Relaxed crystal structures

Li2CeSe3 (Cmmm), relaxed in r2SCAN+rVV10:
{"group": "Cmmm", "cell": {"a": 5.704, "b": 12.333, "c": 4.207}, "sites": [["Li", "4i", 0, 0.1367, 0], ["Ce", "2c", 0.5, 0, 0.5], ["Se", "2d", 0, 0, 0.5], ["Se", "4i", 0, 0.3478, 0]]}

Mg2BeSe3 (Cmc21), relaxed in r2SCAN+rVV10:
{"group": "Cmc2_1", "cell": {"a": 12.09, "b": 6.977, "c": 6.457}, "sites": [["Mg", "8b", 0.1619, 0.3287, 0], ["Be", "4a", 0, 0.1559, 0.5012], ["Se", "8b", 0.1512, 0.3166, 0.3968], ["Se", "4a", 0, 0.1347, 0.8518]]}

MgBe2Se3 (Cc), relaxed in r2SCAN+rVV10:
{"group": "Cc", "cell": {"a": 11.5, "b": 6.643, "c": 7.231, "beta": 121.09}, "sites": [["Mg", "4a", 0, 0.0872, 0.995], ["Be", "4a", 0.3391, 0.0741, 0.0096], ["Be", "4a", 0.6704, 0.083, 0.022], ["Se", "4a", 0.152, 0.1059, 0.3998], ["Se", "4a", 0.4607, 0.0482, 0.3733], ["Se", "4a", 0.7801, 0.101, 0.3931]]}

CaBe2Se3 (Cmc21), relaxed in r2SCAN+rVV10:
{"group": "Cmc2_1", "cell": {"a": 12.072, "b": 6.945, "c": 6.091}, "sites": [["Be", "8b", 0.1757, 0.342, 0], ["Ca", "4a", 0, 0.1907, 0.4375], ["Se", "8b", 0.2065, 0.3699, 0.3559], ["Se", "4a", 0, 0.229, 0.9288]]}

MgBe2Se3 (Cmc21), relaxed in r2SCAN+rVV10:
{"group": "Cmc2_1", "cell": {"a": 3.773, "b": 20.054, "c": 6.27}, "sites": [["Mg", "4a", 0, 0.1126, 0], ["Be", "4a", 0, 0.4428, 1.0045], ["Be", "4a", 0, 0.7794, -0.0022], ["Se", "4a", 0, 0.1128, 0.4078], ["Se", "4a", 0, 0.4567, 0.3555], ["Se", "4a", 0, 0.7673, 0.3594]]}

MgBe2Se3 (Cmc21), relaxed in r2SCAN+rVV10:
{"group": "Cmc2_1", "cell": {"a": 3.774, "b": 20.43, "c": 6.124}, "sites": [["Be", "4a", 0, 0.1011, 0.005], ["Be", "4a", 0, 0.4508, 0.0013], ["Mg", "4a", 0, 0.7824, 0.9915], ["Se", "4a", 0, 0.0975, 0.3713], ["Se", "4a", 0, 0.4468, 0.3731], ["Se", "4a", 0, 0.7942, 0.4029]]}
